Relaxed structures: Fm-3m CaF2(111) on P-3m1 SrMg2As2(0001)

4 cells of CaF2(111) on 3 of SrMg2As2(0001), with [1-10] along [1-100]; the film is strained by −0.7% and −0.7% in the plane and +0.7% along its normal. The learned potential PET-MAD placed the film on the substrate, for up to three pairs of terminations. DFT then relaxed up to 6 Å on each side of the interface, with the rest of the substrate held and the rest of the film rigid, and the same atoms of each slab alone.

The interface (18 As, 24 Ca, 48 F, 18 Mg and 9 Sr atoms), relaxed in r2SCAN+rVV10:
117
Lattice="0 7.6245 0 -6.603 -3.8122 0 0 0 53.76" pbc="T T F"
Mg -4.406 -2.538 7.08
Mg -2.205 1.274 7.08
Mg -0.004 5.087 7.08
As -2.204 -1.269 7.666
As -4.405 2.544 7.666
As -0.003 2.544 7.666
Sr -6.602 -3.808 9.677
Sr -4.401 0.004 9.677
Sr -2.2 3.816 9.677
As -4.402 -2.542 11.596
As -2.201 1.271 11.596
As 0 5.083 11.596
Mg -2.201 -1.271 12.402
Mg -4.402 2.541 12.402
Mg 0 2.542 12.402
Mg -4.402 -2.542 14.301
Mg -2.201 1.271 14.301
Mg 0 5.083 14.301
As -2.201 -1.271 15.107
As -4.402 2.541 15.107
As 0 2.542 15.107
Sr -4.402 0 17.046
Sr 0 0 17.046
Sr -2.201 3.812 17.046
As -4.402 -2.542 18.984
As -2.201 1.271 18.984
As 0 5.083 18.984
Mg -2.201 -1.271 19.791
Mg -4.402 2.541 19.791
Mg 0 2.542 19.791
Mg -4.402 -2.542 21.689
Mg -2.201 1.271 21.689
Mg 0 5.083 21.689
As -4.403 2.548 22.497
As -0.005 2.538 22.497
As -2.195 6.351 22.497
Sr -4.402 0 24.416
Sr 0 -0.001 24.423
Sr -2.201 3.812 24.435
As -4.377 -2.435 26.422
As -6.522 1.196 26.426
As -2.306 1.237 26.428
Mg -0.104 2.431 27.067
Mg -4.444 2.688 27.065
Mg -2.054 6.315 27.067
F -0.702 2.073 29.024
F -4.458 3.39 29.026
F -1.445 5.968 29.031
F -4.411 -0.006 29.494
Ca -0.006 -0.001 29.923
Ca -3.463 -1.977 29.954
Ca -6.591 0.168 29.954
Ca -3.183 1.801 29.959
F -2.209 3.806 30.671
F -5.521 -2.049 30.813
F -2.082 0.055 30.808
F -5.613 1.986 30.808
F -3.313 1.905 32.286
F -0.006 3.804 32.282
F -3.299 5.718 32.283
F -0.007 7.619 32.407
Ca -5.513 -1.915 33.12
Ca -2.2 -0.006 33.12
Ca -5.511 1.909 33.121
Ca -2.207 3.809 33.096
F -4.408 -0.005 33.901
F -1.118 1.925 33.905
F -4.382 3.808 33.905
F -1.119 5.692 33.906
F -5.508 -1.91 35.465
F -2.207 -0.004 35.465
F -5.508 1.902 35.465
F -2.207 3.808 35.465
Ca -4.407 -0.004 36.26
Ca -1.106 1.902 36.26
Ca -4.407 3.808 36.26
Ca -1.106 5.714 36.26
F -3.307 1.902 37.055
F -0.005 3.808 37.055
F -3.307 5.714 37.055
F -0.005 7.62 37.055
F -4.408 -0.004 38.62
F -1.106 1.902 38.62
F -4.408 3.808 38.62
F -1.106 5.714 38.62
Ca -3.307 1.902 39.415
Ca -0.005 3.808 39.415
Ca -3.307 5.714 39.415
Ca -0.005 7.62 39.415
F -5.508 -1.911 40.21
F -2.206 -0.005 40.21
F -5.508 1.902 40.21
F -2.206 3.808 40.21
F -3.307 1.901 41.779
F -0.006 3.807 41.779
F -3.307 5.713 41.779
F -0.006 7.619 41.779
Ca -5.511 -1.91 42.578
Ca -2.21 -0.004 42.578
Ca -5.511 1.902 42.578
Ca -2.21 3.808 42.578
F -4.407 -0.005 43.373
F -1.105 1.902 43.373
F -4.407 3.808 43.373
F -1.105 5.714 43.373
F -5.504 -1.909 44.914
F -2.203 -0.003 44.914
F -5.504 1.903 44.914
F -2.203 3.81 44.914
Ca -4.405 -0.004 45.715
Ca -1.103 1.902 45.715
Ca -4.405 3.808 45.715
Ca -1.103 5.714 45.715
F -3.303 -1.907 46.537
F -0.001 -0.001 46.537
F -3.303 1.905 46.537
F -0.001 3.811 46.537

The strained slab of Fm-3m CaF2(111) alone (24 Ca and 48 F atoms), relaxed in r2SCAN+rVV10:
72
Lattice="0 7.6245 0 -6.603 -3.8122 0 0 0 30.72" pbc="T T F"
F -4.409 0.004 6.685
F -1.107 1.911 6.684
F -4.408 3.817 6.684
F -1.107 5.723 6.684
Ca -3.308 -1.902 7.492
Ca -0.007 0.004 7.492
Ca -3.309 1.911 7.492
Ca -0.007 3.816 7.492
F -5.509 -1.902 8.291
F -2.208 0.005 8.291
F -5.51 1.911 8.291
F -2.208 3.817 8.291
F -3.309 -1.901 9.833
F -0.007 0.005 9.834
F -3.309 1.911 9.833
F -0.007 3.817 9.833
Ca -5.51 -1.901 10.632
Ca -2.208 0.005 10.632
Ca -5.51 1.911 10.632
Ca -2.208 3.817 10.632
F -4.41 0.005 11.426
F -1.108 1.911 11.426
F -4.41 3.818 11.426
F -1.108 5.723 11.426
F -5.51 -1.9 12.989
F -2.209 0.006 12.989
F -5.51 1.912 12.989
F -2.209 3.818 12.989
Ca -4.41 0.005 13.784
Ca -1.108 1.912 13.784
Ca -4.41 3.818 13.784
Ca -1.108 5.724 13.784
F -3.309 -1.901 14.578
F -0.008 0.005 14.578
F -3.309 1.911 14.578
F -0.008 3.817 14.578
F -4.41 0.006 16.144
F -1.108 1.912 16.144
F -4.41 3.818 16.144
F -1.108 5.724 16.144
Ca -3.309 -1.901 16.939
Ca -0.007 0.005 16.939
Ca -3.309 1.912 16.939
Ca -0.007 3.818 16.939
F -5.51 -1.901 17.733
F -2.209 0.005 17.733
F -5.51 1.911 17.733
F -2.209 3.817 17.733
F -3.31 -1.902 19.302
F -0.008 0.004 19.302
F -3.31 1.911 19.302
F -0.008 3.817 19.302
Ca -5.513 -1.901 20.102
Ca -2.212 0.005 20.102
Ca -5.513 1.911 20.102
Ca -2.212 3.818 20.102
F -4.409 0.005 20.896
F -1.108 1.911 20.896
F -4.409 3.817 20.896
F -1.108 5.723 20.896
F -5.506 -1.899 22.438
F -2.205 0.007 22.438
F -5.506 1.913 22.438
F -2.205 3.819 22.438
Ca -4.407 0.006 23.239
Ca -1.105 1.912 23.239
Ca -4.407 3.818 23.239
Ca -1.105 5.724 23.239
F -3.305 -1.898 24.061
F -0.004 0.009 24.061
F -3.305 1.915 24.061
F -0.004 3.821 24.061
